Relaxed point defects in Mg4Te3S (Pmn21)

Each is one defect in a periodic cell, named by the atoms that it adds and removes. Nearby atoms may have rearranged, and its site needn't be the most stable one. Unless it was free, the lattice is the bulk crystal's, which may come from another functional.

One S vacancy (Mg24S5Te18, charge +2), relaxed in r2SCAN+rVV10:
47
Lattice="0 7.6472 -7.1713 8.8371 0 -7.1713 -8.8371 -7.6472 -7.1713" pbc="T T T"
Mg -0.007 -1.343 -18.263
Mg 2.398 2.418 -17.947
Te -2.248 -2.529 -17.216
Te -0.002 1.209 -17.177
Mg -4.462 1.27 -14.735
Mg 4.436 1.379 -14.71
Mg -2.742 -2.849 -14.603
Mg -0.008 -6.693 -14.481
Mg -0.031 1.748 -14.545
Mg 6.82 5.177 -14.365
Te -2.152 -5.216 -13.517
Te -4.535 -1.187 -13.513
Te -2.35 2.558 -13.478
Te 2.269 2.534 -13.445
Mg -6.447 -5.211 -10.833
Mg -2.405 -5.226 -10.766
Mg 6.463 2.438 -10.822
Mg 4.391 6.639 -10.801
Mg -4.415 -1.003 -10.749
Mg 4.468 -0.989 -10.664
Mg -2.402 2.498 -10.686
Mg 2.43 2.498 -10.66
Mg 0.01 -1.354 -10.133
S -4.433 -6.341 -9.99
Te -6.608 -2.539 -10.02
S -4.419 1.304 -9.969
Te 0.006 1.305 -9.952
Te -2.169 5.155 -9.971
Te 2.217 5.164 -9.961
Te -2.337 -2.599 -9.858
Te 2.347 -2.606 -9.898
S 4.452 1.336 -9.937
Mg 4.435 1.273 -7.494
Mg -6.111 -2.81 -7.394
Mg 1.947 5.184 -7.197
Mg 2.138 -2.47 -7.101
Mg -2.075 -2.419 -7.057
Mg 0.03 1.068 -7.147
S 0.044 -1.317 -6.478
Te -6.684 -5.213 -6.365
Te 4.468 -1.221 -6.38
Te -2.182 2.53 -6.411
Te 2.244 2.54 -6.417
S -0.027 6.345 -6.361
Te -4.378 -1.094 -6.282
Mg 0.03 -1.316 -3.997
Te 0.012 1.222 -2.88

One S vacancy (Mg24S5Te18, charge -2), relaxed in r2SCAN+rVV10:
47
Lattice="0 7.6472 -7.1713 8.8371 0 -7.1713 -8.8371 -7.6472 -7.1713" pbc="T T T"
Mg -0.014 -1.342 -18.187
Mg 2.374 2.425 -17.918
Te -2.272 -2.561 -17.104
Te -0.015 1.185 -17.069
Mg 4.416 1.33 -14.684
Mg -4.439 1.349 -14.611
Mg -0.021 -6.514 -14.265
Mg 6.753 5.224 -14.302
Mg -2.045 -2.011 -14.214
Mg -0.258 0.382 -14.239
Mg 2.079 -2.104 -13.915
Te -2.219 -4.947 -13.564
Te 2.076 2.338 -13.602
Te -2.154 2.525 -13.591
Te -4.709 -1.202 -13.529
Mg 0.266 -1.344 -11.658
Mg -2.359 -5.175 -10.764
Mg 4.429 -1.076 -10.8
Mg -2.359 2.428 -10.818
Mg 2.356 2.377 -10.841
Mg 6.432 2.451 -10.766
Mg -6.479 -5.102 -10.665
Mg -4.422 -1.083 -10.746
Mg 4.417 6.633 -10.704
Te -2.057 -2.467 -10.147
Te 0.002 1.103 -10.035
S -4.395 1.281 -9.983
S 4.403 1.272 -9.963
Te 2.207 5.064 -9.986
S -4.434 -6.307 -9.936
Te 2.28 -2.571 -9.893
Te -2.199 5.089 -9.92
Te -6.632 -2.47 -9.742
Mg 4.421 1.416 -7.49
Mg -1.844 -2.517 -7.347
Mg 0.003 0.956 -7.249
Mg 1.858 5.173 -7.197
Mg 2.133 -2.6 -7.135
Te -6.639 -5.009 -6.353
S 0.12 -1.353 -6.389
Te -4.064 -1.176 -6.397
Te -2.17 2.54 -6.39
Te 4.408 -1.142 -6.338
Te 2.136 2.524 -6.323
S -0.089 6.408 -6.331
Mg -0.007 -1.346 -3.935
Te -0.013 1.192 -2.758

One S vacancy (Mg24S5Te18, charge -1, atomic moments summing to 0.3 μB), relaxed in r2SCAN+rVV10:
47
Lattice="0 7.6472 -7.1713 8.8371 0 -7.1713 -8.8371 -7.6472 -7.1713" pbc="T T T"
Mg 0.002 -1.335 -18.22
Mg 2.369 2.433 -17.885
Te -2.241 -2.524 -17.082
Te -0.017 1.175 -17.054
Mg 4.427 1.302 -14.662
Mg -4.458 1.384 -14.633
Mg -0.022 -6.553 -14.292
Mg 6.779 5.199 -14.313
Mg -2.004 -2.149 -14.234
Mg -0.128 0.517 -14.224
Mg 1.989 -2.221 -14.051
Te 2.108 2.386 -13.603
Te -2.148 2.481 -13.581
Te -2.205 -4.984 -13.546
Te -4.591 -1.169 -13.533
Mg 0.149 -1.341 -11.548
Mg 4.452 -1.056 -10.769
Mg -2.364 2.432 -10.8
Mg 2.376 2.414 -10.828
Mg -2.364 -5.178 -10.746
Mg -6.477 -5.124 -10.699
Mg -4.425 -1.055 -10.737
Mg 6.456 2.466 -10.737
Mg 4.424 6.642 -10.727
Te -2.102 -2.476 -10.092
Te 2.232 -2.527 -9.963
Te 0.013 1.125 -10.039
S -4.401 1.295 -9.96
S 4.417 1.293 -9.962
Te 2.226 5.088 -9.985
S -4.434 -6.304 -9.945
Te -2.194 5.09 -9.932
Te -6.629 -2.483 -9.787
Mg 4.422 1.393 -7.49
Mg -1.917 -2.522 -7.29
Mg 2.075 -2.548 -7.182
Mg 0.007 0.981 -7.241
Mg 1.946 5.189 -7.198
S 0.063 -1.338 -6.396
Te -4.222 -1.238 -6.382
Te 4.408 -1.178 -6.362
Te -2.176 2.521 -6.365
S -0.045 6.381 -6.35
Te -6.671 -5.027 -6.328
Te 2.156 2.535 -6.342
Mg 0.005 -1.341 -3.936
Te -0.001 1.194 -2.764

One Te vacancy (Mg24S6Te17, charge +2), relaxed in r2SCAN+rVV10:
47
Lattice="0 7.6472 -7.1713 8.8371 0 -7.1713 -8.8371 -7.6472 -7.1713" pbc="T T T"
Mg 0.01 -2.004 -18.511
Mg 3.048 2.793 -18.155
Te -2.25 -2.425 -17.113
Mg -4.464 1.28 -14.674
Mg 4.471 1.302 -14.653
Mg 6.77 5.167 -14.461
Mg -0.031 -6.685 -14.31
Mg 2.029 -2.452 -14.321
Mg -2.035 -2.437 -14.334
Te -4.435 -1.252 -13.567
Te -2.257 2.512 -13.552
Te 2.223 2.535 -13.646
Te -2.179 -5.116 -13.526
S -0.004 -1.36 -13.482
Mg 0.006 1.046 -13.2
Mg -3.005 -4.855 -10.967
Mg 0.01 -1.554 -11.049
Mg 2.478 2.535 -10.863
Mg 4.388 6.659 -10.858
Mg -4.376 -0.999 -10.814
Mg 4.415 -0.949 -10.75
Mg 6.417 2.528 -10.77
Mg -6.608 -5.202 -10.717
Mg -2.252 2.456 -10.738
Te 0.122 1.14 -10.118
S -4.566 -6.346 -9.956
S 4.422 1.367 -9.965
Te -2.231 5.129 -10.044
Te 2.211 5.158 -10.047
Te -6.577 -2.481 -9.934
Te -2.247 -2.522 -9.851
Te 2.27 -2.514 -9.882
S -4.262 1.283 -9.94
Mg 4.406 1.365 -7.516
Mg 2.06 5.15 -7.29
Mg 0.023 1.035 -7.234
Mg -2.052 -2.451 -7.053
Mg 2.05 -2.421 -7.095
S 0.004 6.262 -6.475
Te -6.691 -5.149 -6.357
S -0.002 -1.271 -6.408
Te 4.453 -1.182 -6.437
Te -2.151 2.538 -6.39
Te 2.183 2.535 -6.351
Te -4.449 -1.215 -6.349
Mg -0.017 -1.263 -3.952
Te -0.107 1.235 -2.73

One Te vacancy (Mg24S6Te17, charge -2), relaxed in r2SCAN+rVV10:
47
Lattice="0 7.6472 -7.1713 8.8371 0 -7.1713 -8.8371 -7.6472 -7.1713" pbc="T T T"
Mg 0.103 -1.352 -18.169
Te 0.151 1.273 -17.205
Te -2.203 -2.489 -17.078
Mg 4.256 1.367 -14.811
Mg -5.112 1.219 -14.675
Mg -0.116 1.031 -14.4
Mg -1.937 -2.519 -14.251
Mg 6.872 5.214 -14.342
Mg 2.068 -2.956 -13.779
Te -1.818 -5.221 -13.606
Te -2.49 2.422 -13.643
S 0.061 -1.284 -13.519
Te 2.089 2.558 -13.502
Te -4.334 -1.326 -13.45
Mg 2.353 -4.893 -11.416
Mg 0.009 -1.29 -11.068
Mg -2.51 2.437 -10.853
Mg -2.284 -5.222 -10.817
Mg 4.417 -0.945 -10.781
Mg 6.432 2.524 -10.822
Mg -6.442 -5.216 -10.732
Mg -4.517 -1.075 -10.667
Mg 2.341 2.494 -10.711
Mg 4.47 6.671 -10.746
S -4.599 1.359 -10.109
S -4.358 -6.315 -10
Te -0.083 1.278 -9.953
Te -2.255 5.113 -9.974
Te -2.217 -2.53 -9.949
Te 2.243 -2.402 -9.862
S 4.419 1.386 -9.94
Te 2.23 5.182 -9.949
Te -6.627 -2.647 -9.661
Mg 4.618 1.393 -7.46
Mg -8.071 -6.658 -7.25
Mg -2.115 -2.526 -7.143
Mg 2.051 -2.404 -7.12
Mg -0.021 1.03 -7.145
Mg 2.105 5.22 -7.131
Te -2.288 2.527 -6.451
S -0.049 -1.329 -6.381
Te 4.481 -1.186 -6.364
Te -4.445 -1.145 -6.398
Te 2.264 2.493 -6.393
S 0.062 6.289 -6.305
Mg -0.035 -1.308 -3.923
Te -0.068 1.235 -2.897

One Mg vacancy (Mg23S6Te18, charge -2), relaxed in r2SCAN+rVV10:
47
Lattice="0 7.6472 -7.1713 8.8371 0 -7.1713 -8.8371 -7.6472 -7.1713" pbc="T T T"
Mg 0.092 -1.351 -18.223
Mg 2.384 2.449 -18.05
Te -2.216 -2.522 -17.136
Te 0 1.228 -17.136
Mg 4.396 1.21 -14.672
Mg -4.497 1.382 -14.615
Mg 0.099 -6.59 -14.276
Mg -1.961 -2.439 -14.319
Mg -0.019 0.953 -14.328
Mg 6.801 5.193 -14.324
Te -4.395 -1.213 -13.575
Te -2.185 2.548 -13.554
Te -2.199 -5.141 -13.536
S -0.04 -1.284 -13.537
Te 2.194 2.511 -13.533
Mg 0.014 -1.354 -11.166
Mg 4.422 -1.028 -10.884
Mg -4.48 -1.071 -10.764
Mg -2.395 2.441 -10.781
Mg 2.375 2.45 -10.756
Mg -2.375 -5.165 -10.732
Mg -6.445 -5.069 -10.694
Mg 6.465 2.457 -10.745
Mg 4.427 6.645 -10.715
Te 2.245 -2.526 -9.95
S -4.427 1.3 -9.981
S 4.419 1.296 -9.963
S -4.423 -6.318 -9.942
Te -2.21 -2.501 -9.944
Te -0.003 1.199 -9.945
Te -2.229 5.119 -9.942
Te 2.227 5.117 -9.919
Te -6.612 -2.491 -9.845
Mg 4.425 1.314 -7.498
Mg 2.036 -2.488 -7.194
Mg -0.014 1.016 -7.16
Mg -2.092 -2.4 -7.134
Mg 2.055 5.19 -7.096
Te -6.658 -4.989 -6.422
Te -4.474 -1.282 -6.422
S 0.022 -1.316 -6.361
Te -2.223 2.519 -6.372
S -0.004 6.336 -6.364
Te 4.406 -1.222 -6.344
Te 2.196 2.498 -6.348
Mg 0.003 -1.326 -3.899
Te 0.009 1.211 -2.774

One Mg vacancy (Mg23S6Te18, charge -1, atomic moments summing to 0.6 μB), relaxed in r2SCAN+rVV10:
47
Lattice="0 7.6472 -7.1713 8.8371 0 -7.1713 -8.8371 -7.6472 -7.1713" pbc="T T T"
Mg 0.042 -1.362 -18.138
Mg 2.405 2.542 -18.082
Te 0.064 1.24 -17.173
Te -2.233 -2.533 -17.069
Mg 4.409 1.282 -14.681
Mg -4.44 1.359 -14.638
Mg 0.036 -6.615 -14.283
Mg 0.01 0.957 -14.347
Mg 6.8 5.203 -14.329
Mg -2.032 -2.411 -14.249
S -0.048 -1.29 -13.564
Te -2.168 2.539 -13.562
Te -2.22 -5.131 -13.545
Te -4.491 -1.197 -13.46
Te 2.193 2.522 -13.54
Mg 0.017 -1.312 -11.187
Mg 4.403 -1.016 -10.928
Mg -2.352 -5.194 -10.757
Mg -2.369 2.459 -10.78
Mg 2.372 2.45 -10.766
Mg -6.44 -5.228 -10.671
Mg 6.451 2.456 -10.736
Mg 4.435 6.607 -10.749
Mg -4.397 -1.029 -10.643
Te -2.17 -2.532 -9.956
Te 2.236 -2.49 -9.973
S 4.407 1.291 -9.976
S -4.436 1.352 -9.994
Te -2.252 5.136 -9.959
S -4.377 -6.368 -9.941
Te -0.001 1.213 -9.93
Te 2.227 5.115 -9.923
Te -6.551 -2.599 -9.777
Mg 4.4 1.316 -7.507
Mg 2.034 -2.482 -7.202
Mg -2.063 -2.414 -7.158
Mg -0.011 1.022 -7.142
Mg 2.009 5.188 -7.136
Te -6.664 -4.972 -6.546
Te -4.474 -1.264 -6.513
S 0.022 -1.315 -6.367
Te 4.403 -1.22 -6.364
Te -2.211 2.536 -6.359
Te 2.191 2.525 -6.307
S -0.006 6.331 -6.292
Mg -0.004 -1.349 -3.91
Te -0.016 1.181 -2.763

One interstitial S atom (Mg24S7Te18, charge -2), relaxed in r2SCAN+rVV10:
49
Lattice="0 7.6472 -7.1713 8.8371 0 -7.1713 -8.8371 -7.6472 -7.1713" pbc="T T T"
Mg 0.014 -1.365 -18.217
Mg 2.363 2.391 -17.837
Te -2.3 -2.546 -17.188
Te -0.01 1.142 -17.041
Mg -4.398 1.359 -14.57
Mg -2.306 -2.544 -14.401
Mg 4.083 1.142 -14.436
Mg 6.752 5.212 -14.406
Mg 0.021 -6.583 -14.305
Mg 2.131 -2.193 -14.081
Mg 0.278 0.871 -14.142
S -0.28 -1.521 -13.752
Te 2.097 3.061 -13.781
Te -2.262 -5.176 -13.556
Te -2.061 2.365 -13.477
Te -4.555 -1.201 -13.441
S 2.247 -0.012 -12.658
Mg 0.252 -1.181 -11.374
Mg 4.227 -0.935 -11.219
Mg 2.296 2.154 -11.155
Mg 6.419 2.432 -10.779
Mg -2.359 -5.239 -10.747
Mg -6.455 -5.146 -10.673
Mg -2.463 2.492 -10.67
Mg 4.313 6.615 -10.714
Mg -4.316 -1.092 -10.567
Te -1.98 -2.571 -10.123
Te 2.285 -2.557 -10.028
S 4.382 1.295 -10.036
Te 2.202 4.972 -9.976
S -4.43 -6.341 -9.887
Te -0.089 1.239 -9.894
Te -6.606 -2.505 -9.814
S -4.459 1.258 -9.824
Mg 4.34 1.385 -7.595
Mg -1.567 -2.719 -7.357
Mg 2.151 -2.027 -7.342
Mg 1.978 5.183 -7.203
Mg -0.149 1.125 -7.132
Te -3.887 -1.496 -6.698
S 0.094 -1.176 -6.357
Te -2.39 2.555 -6.382
S -0.037 6.345 -6.364
Te -6.632 -5.041 -6.305
Te 4.495 -1.06 -6.329
Te 2.136 2.539 -6.306
Mg 0.009 -1.385 -3.895
Te -2.335 -2.433 -2.843
Te -0.001 1.199 -2.771

One interstitial Te atom (Mg24S6Te19, charge -2), relaxed in r2SCAN+rVV10:
49
Lattice="0 7.6472 -7.1713 8.8371 0 -7.1713 -8.8371 -7.6472 -7.1713" pbc="T T T"
Mg -0.005 -1.387 -18.171
Mg 2.367 2.419 -17.767
Te -2.319 -2.571 -17.174
Te -0.026 1.137 -17.065
Mg 4.168 1.198 -14.485
Mg -4.421 1.334 -14.541
Mg -2.422 -2.588 -14.395
Mg 0.004 -6.606 -14.266
Mg 6.772 5.204 -14.338
Mg 2.027 -2.383 -14.21
Mg 0.098 0.846 -14.235
S -0.395 -1.597 -13.775
Te 2.026 3.151 -13.756
Te -2.28 -5.203 -13.539
Te -4.579 -1.198 -13.352
Te -2.113 2.351 -13.435
Te 2.278 -0.05 -12.761
Mg 0.118 -1.324 -11.359
Mg 4.436 -1.044 -11.16
Mg 2.305 2.327 -11.055
Mg -2.395 -5.284 -10.752
Mg -6.466 -5.201 -10.685
Mg 6.413 2.406 -10.731
Mg 4.321 6.605 -10.696
Mg -2.416 2.441 -10.632
Mg -4.29 -1.114 -10.464
Te -1.993 -2.654 -10.065
Te 2.317 -2.547 -10
S 4.389 1.272 -10.004
S -4.449 -6.367 -9.855
Te -0.071 1.173 -9.87
Te 2.218 5.003 -9.881
Te -2.244 5.157 -9.949
Te -6.602 -2.558 -9.85
S -4.447 1.26 -9.82
Mg 4.337 1.369 -7.582
Mg -1.407 -2.76 -7.294
Mg 2.191 -1.973 -7.326
Mg -0.178 1.126 -7.125
Mg 1.98 5.178 -7.104
Te -3.709 -1.516 -6.711
Te -6.651 -5.096 -6.254
S 0.166 -1.123 -6.296
Te 4.535 -1.055 -6.293
Te 2.13 2.519 -6.301
Te -2.381 2.57 -6.328
S -0.037 6.339 -6.307
Mg 0.049 -1.372 -3.867
Te -0.008 1.193 -2.723

One interstitial Te atom (Mg24S6Te19, charge -1, atomic moments summing to 0.6 μB), loosely relaxed in r2SCAN+rVV10:
49
Lattice="0 7.6472 -7.1713 8.8371 0 -7.1713 -8.8371 -7.6472 -7.1713" pbc="T T T"
Mg 0.011 -1.377 -18.214
Mg 2.382 2.436 -17.809
Te -2.281 -2.527 -17.156
Te -0.009 1.156 -17.109
Mg 4.274 1.131 -14.559
Mg -4.45 1.289 -14.574
Mg -2.319 -2.624 -14.382
Mg 0.007 -6.647 -14.283
Mg 0.027 0.768 -14.33
Mg 6.766 5.164 -14.335
Mg 2.087 -2.398 -14.21
Te 2.011 3.053 -13.849
S -0.28 -1.627 -13.698
Te -2.247 -5.229 -13.507
Te -4.545 -1.262 -13.432
Te -2.132 2.265 -13.441
Te 2.323 0.201 -12.728
Mg 0.065 -1.238 -11.281
Mg 4.493 -0.965 -11.024
Mg 2.353 2.449 -10.928
Mg -6.459 -5.175 -10.677
Mg -2.384 -5.234 -10.728
Mg -2.409 2.436 -10.65
Mg 6.446 2.45 -10.69
Mg 4.367 6.642 -10.713
Mg -4.337 -1.101 -10.605
Te 2.294 -2.483 -10.053
Te -2.044 -2.587 -10.015
S -4.434 -6.339 -9.874
Te -6.603 -2.527 -9.854
S -4.439 1.251 -9.864
S 4.42 1.327 -9.939
Te -2.239 5.137 -9.94
Te 2.227 5.077 -9.91
Te -0.041 1.241 -9.844
Mg 4.364 1.35 -7.513
Mg -1.559 -2.833 -7.258
Mg 2.112 -1.957 -7.348
Mg -0.177 1.102 -7.096
Mg 1.978 5.127 -7.125
Te -3.892 -1.616 -6.6
Te -6.653 -5.125 -6.275
S 0.049 -1.203 -6.328
Te 4.488 -1.128 -6.315
Te -2.391 2.533 -6.302
Te 2.127 2.479 -6.294
S -0.035 6.296 -6.337
Mg 0.024 -1.352 -3.877
Te 0.002 1.201 -2.733

One interstitial Mg atom (Mg25S6Te18, charge +1, atomic moments summing to 0.3 μB), loosely relaxed in r2SCAN+rVV10:
49
Lattice="0 7.6472 -7.1713 8.8371 0 -7.1713 -8.8371 -7.6472 -7.1713" pbc="T T T"
Mg -0.033 -1.322 -18.273
Mg 2.377 2.387 -17.83
Te -2.252 -2.496 -17.145
Te -0.033 1.209 -17.136
Mg -4.444 1.274 -14.713
Mg 4.396 1.364 -14.621
Mg -0.07 -6.665 -14.381
Mg -2.078 -2.466 -14.369
Mg 1.913 -2.442 -14.416
Mg 0.001 0.997 -14.368
Mg 6.78 5.184 -14.329
Te -4.443 -1.223 -13.55
Te -2.185 -5.111 -13.526
S -0.058 -1.304 -13.542
Te -2.205 2.54 -13.545
Te 2.16 2.514 -13.524
Mg -0.023 -1.317 -11.085
Mg -6.481 -5.179 -10.756
Mg -2.409 -5.192 -10.756
Mg -4.433 -1.08 -10.765
Mg 6.457 2.499 -10.768
Mg 4.397 6.644 -10.792
Mg 2.362 2.509 -10.739
Mg 4.402 -0.915 -10.601
Mg -2.406 2.411 -10.641
S -4.448 -6.327 -9.976
Te -6.65 -2.52 -9.973
Te -2.234 -2.538 -9.959
Te 2.201 -2.52 -9.958
Te -0.003 1.227 -9.955
Te -2.223 5.158 -9.952
Te 2.211 5.16 -9.956
S -4.435 1.181 -9.858
S 4.41 1.401 -9.941
Mg 4.414 1.376 -7.481
Mg 2.045 -2.458 -7.16
Mg -1.962 -2.416 -7.229
Mg 0.022 1.03 -7.173
Mg 2.009 5.189 -7.182
Te -6.685 -5.125 -6.378
S 0.019 -1.295 -6.375
Te 4.412 -1.19 -6.408
Te -2.192 2.507 -6.379
Te 2.185 2.546 -6.357
S -0.019 6.332 -6.38
Te -4.451 -1.235 -6.309
Mg -4.437 -3.696 -5.077
Mg 0.002 -1.298 -3.918
Te -0.022 1.238 -2.8

S in place of one Mg atom (Mg23S7Te18, charge +2), relaxed in r2SCAN+rVV10:
48
Lattice="0 7.6472 -7.1713 8.8371 0 -7.1713 -8.8371 -7.6472 -7.1713" pbc="T T T"
Mg 0.074 -1.337 -18.31
Mg 2.306 2.49 -18
Te -2.173 -2.515 -17.207
Te 0.005 1.225 -17.186
Mg -4.45 1.332 -14.714
Mg 4.411 1.298 -14.709
Mg 1.981 -2.477 -14.47
Mg -2.002 -2.459 -14.439
Mg -0.001 0.973 -14.428
Mg -0.005 -6.605 -14.323
Mg 6.799 5.176 -14.288
S 0.004 -1.317 -13.71
Te -4.397 -1.226 -13.66
Te -2.18 2.468 -13.58
Te 2.178 2.466 -13.57
Te -2.193 -5.082 -13.547
Mg -4.45 -0.883 -10.94
Mg -6.425 -5.217 -10.826
Mg -2.351 -5.205 -10.804
Mg 4.437 -0.959 -10.845
Mg -2.466 2.418 -10.846
Mg 2.508 2.412 -10.829
Mg 6.514 2.469 -10.766
S 0.012 -1.342 -10.745
Mg 4.434 6.619 -10.741
Te -6.465 -2.535 -10.057
S -4.39 -6.317 -9.994
S 4.485 1.298 -9.966
S -4.493 1.369 -9.997
Te 2.19 5.039 -9.998
Te -2.349 5.036 -9.921
Te -2.159 -2.369 -9.796
Te 0.012 1.046 -9.845
Te 2.101 -2.388 -9.743
Mg 4.449 1.336 -7.503
Mg 2.031 5.189 -7.202
Mg -2.07 -2.481 -6.893
Mg -0.009 0.993 -6.902
Mg 2.025 -2.465 -6.793
Te -6.638 -5.087 -6.398
Te -4.492 -1.243 -6.413
Te 4.427 -1.196 -6.369
Te -2.229 2.501 -6.391
Te 2.202 2.521 -6.432
S 0.008 6.34 -6.421
S -0.043 -1.332 -6.226
Mg -0.078 -1.339 -3.764
Te 0.036 1.226 -2.775

S in place of one Mg atom (Mg23S7Te18, charge +4), loosely relaxed in r2SCAN+rVV10:
48
Lattice="0 7.6472 -7.1713 8.8371 0 -7.1713 -8.8371 -7.6472 -7.1713" pbc="T T T"
Mg -0.203 -1.326 -18.283
Mg 2.381 2.421 -17.864
Te -2.322 -2.535 -17.076
Te 0.045 1.136 -17.114
Mg -4.075 1.393 -14.856
Mg 4.391 1.583 -14.742
Mg -0.165 -6.886 -14.467
Mg -1.516 -2.69 -14.502
S 2.362 -2.402 -14.424
Mg 6.556 5.071 -14.386
Mg 0.065 1.056 -14.34
Te -2.106 -5.142 -13.569
S 0.115 -1.253 -13.479
Te -2.1 2.562 -13.485
Te 2.194 2.565 -13.512
Te -5.163 -0.798 -13.329
Mg 0.008 -1.233 -11.011
Mg -2.288 -5.237 -10.838
Mg 4.363 6.634 -10.833
Mg -6.43 -5.309 -10.674
Mg 6.403 2.436 -10.74
Mg 2.383 2.529 -10.735
Mg -2.273 2.594 -10.694
Mg 4.285 -1.019 -10.607
Mg -4.303 -0.791 -10.636
Te -2.288 -2.539 -10.091
S -4.323 -6.342 -10.039
Te 2.144 -2.596 -9.994
S 4.37 1.324 -9.968
S -4.34 1.487 -9.962
Te 2.191 5.184 -9.978
Te 0.041 1.282 -9.903
Te -6.47 -2.436 -9.688
Mg 4.428 1.392 -7.523
Mg -1.875 -2.538 -7.343
Mg 1.671 5.114 -7.302
Mg 1.992 -2.426 -7.184
Mg 0.111 1.075 -7.119
Te -4.543 -1.129 -6.502
S -0.036 -1.27 -6.416
Te 4.321 -1.151 -6.419
S -0.275 6.182 -6.353
Te -6.488 -5.935 -6.29
Te -2.19 2.417 -6.332
Te 2.289 2.658 -6.246
Mg -0.012 -1.271 -3.966
Te -2.266 -2.397 -2.839
Te -0.008 1.272 -2.809

S in place of one Mg atom (Mg23S7Te18, charge -2), relaxed in r2SCAN+rVV10:
48
Lattice="0 7.6472 -7.1713 8.8371 0 -7.1713 -8.8371 -7.6472 -7.1713" pbc="T T T"
Mg 0.065 -1.452 -18.32
Mg 2.411 2.452 -18.136
Te 0.149 1.102 -17.099
Te -2.172 -2.509 -17.042
Mg 4.419 1.369 -14.671
Mg -4.637 1.461 -14.625
Mg 2.033 -2.554 -14.312
Mg -2.005 -2.138 -14.31
Mg 0.034 1.097 -14.331
Mg 6.891 5.162 -14.273
S 0.099 -1.192 -13.479
Te -4.471 -1.081 -13.529
Te -2.247 2.506 -13.542
Te 2.191 2.561 -13.493
Te -2.377 -4.645 -13.234
Mg -6.21 -5.187 -10.986
Mg 0.041 -1.253 -11.012
Mg 4.456 -1.087 -10.86
Mg -4.435 -1.012 -10.75
Mg -2.325 2.429 -10.715
Mg 2.281 2.388 -10.685
Mg 4.454 6.587 -10.722
Mg -2.215 -5.326 -10.558
Mg 6.561 2.349 -10.314
S 4.333 1.213 -10.123
Te -6.546 -2.606 -9.95
Te -2.212 -2.56 -10.009
Te 2.262 -2.569 -9.99
S -4.424 1.329 -9.979
S -4.33 -6.377 -9.91
Te -2.201 5.108 -9.935
Te 2.277 5.067 -9.948
Te -0.05 1.185 -9.711
S 7.12 1.548 -7.9
Mg 4.705 1.185 -7.697
Mg -2.031 -2.494 -7.227
Mg 2.108 -2.447 -7.201
Mg 2.029 5.159 -7.148
Te 2.442 2.469 -6.59
Te -6.96 -5.183 -6.478
Te -4.409 -1.237 -6.469
Mg 0.026 1.077 -6.47
S 0.016 -1.433 -6.442
Te 4.46 -1.231 -6.332
S 0.056 6.206 -6.341
Te -2.317 2.554 -6.212
Mg 0.061 -1.488 -3.977
Te 0.246 1.151 -3.44

S in place of one Mg atom (Mg23S7Te18, charge -1, atomic moments summing to 0.6 μB), relaxed in r2SCAN+rVV10:
48
Lattice="0 7.6472 -7.1713 8.8371 0 -7.1713 -8.8371 -7.6472 -7.1713" pbc="T T T"
Mg 0.054 -1.439 -18.313
Mg 2.398 2.439 -18.121
Te -2.19 -2.517 -17.069
Te 0.14 1.099 -17.089
Mg 4.433 1.368 -14.676
Mg -4.576 1.409 -14.562
Mg 2.067 -2.555 -14.272
Mg -2.003 -2.187 -14.341
Mg 0.042 1.068 -14.323
Mg 6.903 5.187 -14.264
Te -4.443 -1.155 -13.5
S 0.09 -1.232 -13.492
Te -2.212 2.512 -13.526
Te 2.2 2.575 -13.531
Te -2.235 -4.789 -13.348
Mg 0.034 -1.303 -11.04
Mg 4.428 -1.056 -10.858
Mg -6.202 -5.132 -10.76
Mg 2.262 2.455 -10.756
Mg -4.401 -1.005 -10.726
Mg -2.369 2.502 -10.72
Mg 4.425 6.578 -10.707
Mg -2.222 -5.36 -10.554
Mg 6.436 2.397 -10.465
S 4.258 1.249 -10.094
Te -2.202 -2.603 -10.018
Te 2.258 -2.567 -9.997
S -4.416 1.342 -9.976
S -4.314 -6.401 -9.86
Te -6.552 -2.537 -9.902
Te 2.243 5.084 -9.882
Te -2.208 5.167 -9.919
Te -0.061 1.201 -9.832
S 7.12 1.431 -8.081
Mg 4.637 1.187 -7.67
Mg -1.997 -2.493 -7.218
Mg 2.102 -2.426 -7.21
Mg 2.022 5.12 -7.068
Mg 0.018 1.065 -6.977
Te -6.916 -5.203 -6.479
Te -4.373 -1.225 -6.461
S 0.032 -1.356 -6.411
Te 2.404 2.416 -6.374
Te 4.463 -1.236 -6.32
S 0.063 6.233 -6.332
Te -2.233 2.522 -6.249
Mg 0.057 -1.422 -3.938
Te 0.189 1.244 -3.197

S in place of one Mg atom (Mg23S7Te18, charge -3, atomic moments summing to 0.6 μB), relaxed in r2SCAN+rVV10:
48
Lattice="0 7.6472 -7.1713 8.8371 0 -7.1713 -8.8371 -7.6472 -7.1713" pbc="T T T"
Mg 0.063 -1.529 -18.238
Mg 2.365 2.437 -18.089
Te -2.178 -2.609 -16.994
Te 0.131 1.056 -17.049
Mg -4.662 1.439 -14.592
Mg 4.394 1.395 -14.637
Mg 2.018 -2.604 -14.338
Mg -0.037 1.018 -14.292
Mg 6.865 5.344 -14.313
Mg -2.038 -2.424 -14.22
Te 1.848 -5.217 -13.611
S 0.048 -1.294 -13.48
Te -4.421 -1.102 -13.507
Te -2.278 2.515 -13.516
Te 2.114 2.548 -13.498
Te -2.528 -4.844 -13.105
Mg -5.892 -5.128 -11.241
Mg 0.04 -1.257 -11.013
Mg 4.405 -1.053 -10.839
Mg -4.385 -0.992 -10.726
Mg -2.355 2.481 -10.693
Mg 2.239 2.469 -10.684
Mg 4.512 6.589 -10.693
Mg -2.202 -5.239 -10.469
Mg 6.612 2.228 -10.362
S 4.267 1.258 -10.218
Te -6.465 -2.635 -9.972
S -4.44 1.355 -9.953
Te -2.192 5.179 -9.971
Te 2.258 5.157 -9.952
S -4.28 -6.39 -9.851
Te 2.244 -2.573 -9.949
Te -2.169 -2.49 -9.869
Te -0.076 1.212 -9.768
S 7.127 1.116 -8.227
Mg 4.782 1.176 -7.78
Mg 2.047 -2.442 -7.151
Mg -2.049 -2.453 -7.11
Mg 2.051 5.199 -7.142
Te 2.458 2.498 -6.802
Mg 0.04 1.157 -6.513
S -0.008 -1.365 -6.391
Te -4.47 -1.224 -6.447
Te 4.389 -1.208 -6.306
Te -2.321 2.633 -6.28
S 0.082 6.171 -6.253
Mg 0.08 -1.276 -3.919
Te 0.459 1.367 -3.625
